Relaxed structures: I-42d CuInS2(110) on P41212 MgAs4(100)

4 cells of CuInS2(110) on 2 of MgAs4(100), with [001] along [010]; the film is strained by +1.9% and −2.7% in the plane and +1.0% along its normal. The learned potential PET-MAD placed the film on the substrate, for up to three pairs of terminations. DFT then relaxed up to 6 Å on each side of the interface, with the rest of the substrate held and the rest of the film rigid, and the same atoms of each slab alone.

The strained slab of I-42d CuInS2(110) alone (48 Cu, 48 In and 96 S atoms), relaxed in r2SCAN+rVV10:
192
Lattice="10.801 0 0 0 15.8457 0 0 0 35.84" pbc="T T F"
S 8.502 0.102 6.918
S 3.101 4.063 6.918
S 8.502 8.024 6.917
S 3.101 11.986 6.918
S 8.449 3.772 7.034
S 3.048 7.734 7.034
S 8.449 11.695 7.034
S 3.048 15.657 7.034
In 2.121 2.011 7.606
In 7.521 5.972 7.606
In 2.121 9.934 7.606
In 7.521 13.895 7.606
Cu 7.435 1.865 7.687
Cu 2.035 5.827 7.687
Cu 7.436 9.788 7.687
Cu 2.035 13.749 7.687
Cu 4.179 3.838 8.902
Cu 9.58 7.799 8.902
Cu 4.179 11.76 8.902
Cu 9.58 15.722 8.902
S 5.646 1.995 9.018
S 0.246 5.956 9.018
S 5.646 9.918 9.018
S 0.246 13.879 9.018
In 9.817 3.786 9.09
In 4.417 7.748 9.09
In 9.817 11.709 9.09
In 4.417 15.671 9.09
S 0.286 1.676 9.217
S 5.687 5.638 9.217
S 0.286 9.599 9.217
S 5.686 13.561 9.217
S 3.007 3.742 10.925
S 8.407 7.703 10.925
S 3.007 11.664 10.925
S 8.407 15.626 10.925
Cu 1.677 1.854 11.047
Cu 7.077 5.815 11.047
Cu 1.677 9.776 11.047
Cu 7.077 13.738 11.047
In 7.073 1.879 11.053
In 1.672 5.841 11.053
In 7.073 9.802 11.053
In 1.673 13.764 11.053
S 8.431 3.954 11.163
S 3.03 7.915 11.163
S 8.431 11.877 11.163
S 3.03 15.838 11.163
S 0.315 1.972 12.9
S 5.716 5.934 12.9
S 0.315 9.895 12.9
S 5.716 13.857 12.9
In 4.38 3.841 13.009
Cu 9.771 3.838 13.012
Cu 4.37 7.799 13.012
In 9.78 7.802 13.009
In 4.38 11.764 13.009
Cu 9.771 11.761 13.012
Cu 4.37 15.722 13.012
In 9.78 15.725 13.009
S 5.714 1.744 13.118
S 0.313 5.706 13.118
S 5.714 9.667 13.118
S 0.313 13.628 13.118
S 8.413 3.723 14.865
S 3.013 7.685 14.865
S 8.413 11.646 14.865
S 3.013 15.608 14.865
In 1.68 1.859 14.974
Cu 7.071 1.856 14.972
Cu 1.67 5.818 14.972
In 7.08 5.82 14.974
In 1.68 9.782 14.974
Cu 7.071 9.779 14.972
Cu 1.67 13.741 14.972
In 7.08 13.743 14.974
S 3.016 3.952 15.082
S 8.416 7.913 15.082
S 3.016 11.875 15.082
S 8.416 15.836 15.082
S 5.716 1.972 16.826
S 0.315 5.934 16.826
S 5.716 9.895 16.826
S 0.315 13.857 16.826
Cu 4.37 3.838 16.938
In 9.78 3.841 16.935
In 4.38 7.802 16.935
Cu 9.771 7.799 16.938
Cu 4.37 11.761 16.938
In 9.78 11.764 16.935
In 4.38 15.725 16.935
Cu 9.771 15.722 16.938
S 0.313 1.744 17.044
S 5.714 5.706 17.044
S 0.313 9.667 17.044
S 5.714 13.628 17.044
S 3.013 3.723 18.791
S 8.413 7.685 18.791
S 3.013 11.646 18.791
S 8.413 15.608 18.791
Cu 1.67 1.856 18.898
In 7.08 1.859 18.899
In 1.68 5.82 18.899
Cu 7.071 5.818 18.898
Cu 1.67 9.779 18.898
In 7.08 9.782 18.899
In 1.68 13.743 18.899
Cu 7.071 13.741 18.898
S 8.416 3.952 19.008
S 3.016 7.913 19.008
S 8.416 11.875 19.008
S 3.016 15.836 19.008
S 0.315 1.972 20.752
S 5.716 5.934 20.752
S 0.315 9.895 20.752
S 5.716 13.857 20.752
In 4.38 3.841 20.861
Cu 9.771 3.838 20.864
Cu 4.37 7.799 20.864
In 9.78 7.802 20.861
In 4.38 11.764 20.861
Cu 9.771 11.761 20.864
Cu 4.37 15.722 20.864
In 9.78 15.725 20.861
S 5.714 1.744 20.97
S 0.313 5.706 20.97
S 5.714 9.667 20.97
S 0.313 13.628 20.97
S 8.413 3.723 22.717
S 3.013 7.685 22.717
S 8.413 11.646 22.717
S 3.013 15.608 22.717
In 1.68 1.859 22.825
Cu 7.071 1.856 22.823
Cu 1.67 5.818 22.823
In 7.08 5.82 22.825
In 1.68 9.782 22.825
Cu 7.071 9.779 22.823
Cu 1.67 13.741 22.823
In 7.08 13.743 22.825
S 3.016 3.952 22.934
S 8.416 7.913 22.934
S 3.016 11.875 22.934
S 8.416 15.836 22.934
S 5.731 1.96 24.672
S 0.331 5.921 24.672
S 5.731 9.882 24.672
S 0.331 13.844 24.672
Cu 4.391 3.826 24.786
In 9.766 3.854 24.79
In 4.365 7.816 24.79
Cu 9.791 7.787 24.786
Cu 4.391 11.749 24.786
In 9.766 11.777 24.79
In 4.365 15.739 24.79
Cu 9.791 15.71 24.786
S 0.304 1.758 24.902
S 5.705 5.719 24.902
S 0.304 9.68 24.902
S 5.705 13.642 24.902
S 2.984 3.639 26.608
S 8.384 7.601 26.608
S 2.984 11.562 26.608
S 8.384 15.523 26.608
In 7.128 1.787 26.742
In 1.727 5.748 26.742
In 7.128 9.709 26.742
In 1.727 13.671 26.742
S 2.941 0.003 26.821
S 8.342 3.964 26.821
S 2.941 7.926 26.821
S 8.342 11.887 26.821
Cu 1.452 1.847 26.916
Cu 6.852 5.808 26.916
Cu 1.452 9.77 26.916
Cu 6.852 13.731 26.916
Cu 10.155 3.81 28.127
Cu 4.755 7.772 28.127
Cu 10.155 11.733 28.127
Cu 4.755 15.694 28.127
In 10.226 0 28.205
In 4.826 3.962 28.205
In 10.226 7.923 28.205
In 4.826 11.885 28.205
S 5.758 1.77 28.791
S 0.358 5.732 28.791
S 5.758 9.693 28.791
S 0.358 13.654 28.791
S 0.406 2.038 28.923
S 5.807 6 28.923
S 0.406 9.961 28.923
S 5.807 13.923 28.923

The interface (144 As, 48 Cu, 48 In, 36 Mg and 96 S atoms), relaxed in r2SCAN+rVV10:
372
Lattice="10.801 0 0 0 15.8457 0 0 0 64" pbc="T T F"
As 2.732 2.511 7.383
As 8.133 2.511 7.383
Mg 4.222 0.405 7.462
Mg 9.622 0.405 7.462
As 3.221 13.855 7.871
As 8.621 13.855 7.871
As 1.204 1.001 8.421
As 6.605 1.001 8.421
As 4.999 12.583 8.951
As 10.4 12.583 8.951
Mg 3.665 3.809 9.486
Mg 9.066 3.809 9.486
As 2.402 15.122 9.775
As 7.803 15.122 9.775
As 5.34 1.953 10.261
As 10.741 1.953 10.261
As 3.64 11.221 10.437
As 9.041 11.221 10.437
As 4.871 5.984 10.553
As 10.271 5.984 10.553
As 0.599 13.863 10.775
As 5.999 13.863 10.775
As 1.708 3.222 11.221
As 7.108 3.222 11.221
As 0.035 9.971 11.218
As 5.436 9.971 11.218
As 3.026 7.196 11.598
As 8.427 7.196 11.598
Mg 4.367 15.784 11.749
Mg 9.768 15.784 11.749
Mg 1.687 11.908 12.298
Mg 7.087 11.908 12.298
As 0.295 4.761 12.478
As 5.695 4.761 12.478
As 2.847 1.95 12.918
As 8.248 1.95 12.918
As 4.453 8.678 13.005
As 9.853 8.678 13.005
As 3.256 13.863 13.28
As 8.657 13.863 13.28
As 2.162 5.942 13.512
As 7.563 5.942 13.512
As 0.946 0.746 13.749
As 6.346 0.746 13.749
As 2.577 9.904 13.926
As 7.977 9.904 13.926
As 5.04 12.63 14.334
As 10.44 12.63 14.334
Mg 3.766 3.961 14.454
Mg 9.167 3.961 14.454
Mg 1.066 7.923 15.022
Mg 6.467 7.923 15.022
As 2.34 15.1 15.142
As 7.74 15.1 15.142
As 5.277 1.98 15.55
As 10.677 1.98 15.55
As 3.646 11.138 15.728
As 9.047 11.138 15.728
As 4.862 5.942 15.965
As 10.263 5.942 15.965
As 0.538 13.865 16.212
As 5.939 13.865 16.212
As 1.754 3.215 16.449
As 7.155 3.215 16.449
As 0.124 9.903 16.627
As 5.524 9.903 16.627
As 3.061 7.177 17.034
As 8.461 7.177 17.034
Mg 4.334 0 17.154
Mg 9.735 0 17.154
Mg 1.634 11.884 17.722
Mg 7.035 11.884 17.722
As 0.361 4.708 17.843
As 5.761 4.708 17.843
As 2.824 1.981 18.25
As 8.224 1.981 18.25
As 4.455 8.669 18.428
As 9.855 8.669 18.428
As 3.238 13.865 18.665
As 8.639 13.865 18.665
As 2.162 5.942 18.912
As 7.563 5.942 18.912
As 0.946 0.746 19.149
As 6.346 0.746 19.149
As 2.577 9.904 19.327
As 7.977 9.904 19.327
As 5.04 12.63 19.735
As 10.44 12.63 19.735
Mg 3.766 3.961 19.855
Mg 9.167 3.961 19.855
Mg 1.066 7.923 20.423
Mg 6.467 7.923 20.423
As 2.34 15.1 20.543
As 7.74 15.1 20.543
As 5.277 1.98 20.951
As 10.677 1.98 20.951
As 3.646 11.138 21.128
As 9.047 11.138 21.128
As 4.862 5.942 21.365
As 10.263 5.942 21.365
As 0.538 13.865 21.613
As 5.939 13.865 21.613
As 1.754 3.215 21.849
As 7.155 3.215 21.849
As 0.124 9.903 22.027
As 5.524 9.903 22.027
As 3.061 7.177 22.435
As 8.461 7.177 22.435
Mg 4.334 0 22.555
Mg 9.735 0 22.555
Mg 1.634 11.884 23.123
Mg 7.035 11.884 23.123
As 0.361 4.708 23.243
As 5.761 4.708 23.243
As 2.824 1.981 23.651
As 8.224 1.981 23.651
As 4.455 8.669 23.828
As 9.855 8.669 23.828
As 3.238 13.865 24.065
As 8.639 13.865 24.065
As 2.162 5.942 24.313
As 7.563 5.942 24.313
As 0.946 0.746 24.55
As 6.346 0.746 24.55
As 2.577 9.904 24.727
As 7.977 9.904 24.727
As 5.04 12.63 25.135
As 10.44 12.63 25.135
Mg 3.766 3.961 25.255
Mg 9.167 3.961 25.255
Mg 1.066 7.923 25.823
Mg 6.467 7.923 25.823
As 2.34 15.1 25.944
As 7.74 15.1 25.944
As 5.277 1.98 26.351
As 10.677 1.98 26.351
As 3.646 11.138 26.529
As 9.047 11.138 26.529
As 4.888 5.9 26.795
As 10.273 5.913 26.794
As 0.551 13.863 27.01
As 5.962 13.86 27.01
As 1.734 3.267 27.247
As 7.136 3.242 27.277
As 0.157 9.933 27.365
As 5.552 9.927 27.377
As 3.03 7.076 27.836
As 8.416 7.093 27.84
Mg 4.321 15.808 27.91
Mg 9.737 15.831 27.934
Mg 1.686 11.932 28.508
Mg 7.094 11.931 28.517
As 0.338 4.674 28.713
As 5.749 4.679 28.731
As 4.464 8.618 29.085
As 9.867 8.629 29.069
As 8.147 2.063 29.191
As 2.799 2.164 29.178
As 3.304 13.893 29.483
As 8.667 13.944 29.544
As 1.187 0.595 29.632
As 6.444 0.598 29.708
As 2.253 5.803 29.773
As 7.644 5.843 29.784
As 2.673 9.908 29.977
As 8.104 9.922 30.013
As 5.11 12.609 30.489
As 10.572 12.748 30.507
Mg 1.068 7.968 30.813
Mg 6.465 8.012 30.898
As 2.413 15.191 31.351
As 7.756 15.252 31.41
As 9.348 11.03 31.739
As 3.861 10.944 31.785
As 6.045 13.725 32.437
As 0.524 14.015 32.432
As 0.305 9.678 32.721
As 5.491 9.501 32.839
Mg 7.152 11.467 33.146
Mg 1.775 11.817 33.234
S 2.872 3.702 34.606
S 2.985 0.068 34.7
S 8.14 7.629 34.748
In 4.446 13.909 34.721
S 8.255 15.573 34.718
S 8.373 3.934 34.762
S 2.906 7.931 34.788
In 9.702 9.474 34.915
Cu 4.351 9.733 34.933
S 8.549 11.797 35.081
S 3.215 11.763 35.15
In 3.869 5.738 35.308
Cu 9.486 13.873 35.313
In 9.332 1.755 35.355
Cu 3.984 1.978 35.384
Cu 9.322 5.89 35.416
Cu 1.803 3.866 36.612
S 5.742 1.768 36.745
S 0.326 5.709 36.737
Cu 7.197 15.758 36.721
In 6.993 3.928 36.815
Cu 7.141 7.812 36.76
S 5.732 9.652 36.783
Cu 1.692 11.757 36.839
S 0.373 13.647 36.752
In 1.724 15.733 36.798
S 0.384 2.001 36.947
In 1.595 7.867 36.882
S 5.737 13.952 36.904
S 5.669 6.002 36.969
S 0.284 9.939 36.971
In 6.956 11.794 36.972
S 8.423 0.033 38.688
S 2.977 3.954 38.655
S 8.403 7.917 38.683
S 3.03 11.905 38.723
In 4.346 1.879 38.801
Cu 9.778 1.911 38.768
Cu 4.325 5.815 38.818
In 9.742 5.821 38.801
In 4.326 9.787 38.811
Cu 9.73 9.793 38.814
Cu 4.387 13.777 38.753
In 9.753 13.78 38.794
S 8.383 3.745 38.895
S 2.997 7.696 38.931
S 3.018 15.631 38.923
S 8.426 11.684 38.965
S 0.306 1.769 40.654
S 5.707 5.731 40.654
S 0.306 9.692 40.654
S 5.707 13.653 40.654
In 1.642 3.862 40.763
Cu 7.052 3.865 40.765
Cu 1.652 7.826 40.765
In 7.043 7.823 40.763
In 1.642 11.785 40.763
Cu 7.052 11.788 40.765
Cu 1.652 15.749 40.765
In 7.043 15.746 40.763
S 5.709 1.997 40.871
S 0.308 5.959 40.871
S 5.709 9.92 40.871
S 0.308 13.882 40.871
S 3.01 0.018 42.618
S 8.41 3.98 42.618
S 3.01 7.941 42.618
S 8.41 11.902 42.618
Cu 4.352 1.885 42.725
In 9.743 1.883 42.727
In 4.342 5.844 42.727
Cu 9.752 5.847 42.725
Cu 4.352 9.808 42.725
In 9.743 9.806 42.727
In 4.342 13.767 42.727
Cu 9.752 13.769 42.725
S 3.006 3.751 42.835
S 8.407 7.712 42.835
S 3.006 11.674 42.835
S 8.407 15.635 42.835
S 5.707 1.769 44.579
S 0.306 5.731 44.579
S 5.707 9.692 44.579
S 0.306 13.653 44.579
Cu 1.652 3.865 44.691
In 7.043 3.862 44.688
In 1.642 7.823 44.688
Cu 7.052 7.826 44.691
Cu 1.652 11.788 44.691
In 7.043 11.785 44.688
In 1.642 15.746 44.688
Cu 7.052 15.749 44.691
S 0.308 1.997 44.797
S 5.709 5.959 44.797
S 0.308 9.92 44.797
S 5.709 13.882 44.797
S 8.41 0.018 46.544
S 3.01 3.98 46.544
S 8.41 7.941 46.544
S 3.01 11.902 46.544
In 4.342 1.883 46.652
Cu 9.752 1.885 46.651
Cu 4.352 5.847 46.651
In 9.743 5.844 46.652
In 4.342 9.806 46.652
Cu 9.752 9.808 46.651
Cu 4.352 13.769 46.651
In 9.743 13.767 46.652
S 8.407 3.751 46.761
S 3.006 7.712 46.761
S 8.407 11.674 46.761
S 3.006 15.635 46.761
S 0.306 1.769 48.505
S 5.707 5.731 48.505
S 0.306 9.692 48.505
S 5.707 13.653 48.505
In 1.642 3.862 48.614
Cu 7.052 3.865 48.617
Cu 1.652 7.826 48.617
In 7.043 7.823 48.614
In 1.642 11.785 48.614
Cu 7.052 11.788 48.617
Cu 1.652 15.749 48.617
In 7.043 15.746 48.614
S 5.709 1.997 48.723
S 0.308 5.959 48.723
S 5.709 9.92 48.723
S 0.308 13.882 48.723
S 3.01 0.018 50.47
S 8.41 3.98 50.47
S 3.01 7.941 50.47
S 8.41 11.902 50.47
Cu 4.352 1.885 50.576
In 9.743 1.883 50.578
In 4.342 5.844 50.578
Cu 9.752 5.847 50.576
Cu 4.352 9.808 50.576
In 9.743 9.806 50.578
In 4.342 13.767 50.578
Cu 9.752 13.769 50.576
S 3.006 3.751 50.687
S 8.407 7.712 50.687
S 3.006 11.674 50.687
S 8.407 15.635 50.687
S 5.691 1.782 52.425
S 0.291 5.744 52.425
S 5.691 9.705 52.425
S 0.291 13.666 52.425
In 7.057 3.849 52.543
Cu 1.631 3.877 52.539
In 1.657 7.81 52.543
Cu 7.032 7.839 52.539
Cu 1.631 11.8 52.539
In 7.057 11.772 52.543
In 1.657 15.733 52.543
Cu 7.032 15.761 52.539
S 0.317 1.984 52.655
S 5.718 5.946 52.655
S 0.317 9.907 52.655
S 5.718 13.868 52.655
S 8.439 0.102 54.361
S 3.038 4.064 54.361
S 8.439 8.025 54.361
S 3.038 11.987 54.361
In 4.295 1.955 54.495
In 9.695 5.916 54.495
In 4.295 9.878 54.495
In 9.695 13.839 54.495
S 8.481 3.739 54.574
S 3.081 7.7 54.574
S 8.481 11.662 54.574
S 3.081 15.623 54.574
Cu 9.971 1.895 54.669
Cu 4.57 5.856 54.669
Cu 9.971 9.818 54.669
Cu 4.57 13.779 54.669
Cu 6.668 3.893 55.88
Cu 1.268 7.854 55.88
Cu 6.668 11.816 55.88
Cu 1.268 15.777 55.88
In 1.196 3.741 55.958
In 6.597 7.703 55.958
In 1.196 11.664 55.958
In 6.597 15.626 55.958
S 5.664 1.971 56.544
S 0.264 5.933 56.544
S 5.664 9.894 56.544
S 0.264 13.856 56.544
S 0.215 1.703 56.676
S 5.616 5.665 56.676
S 0.215 9.626 56.676
S 5.616 13.587 56.676
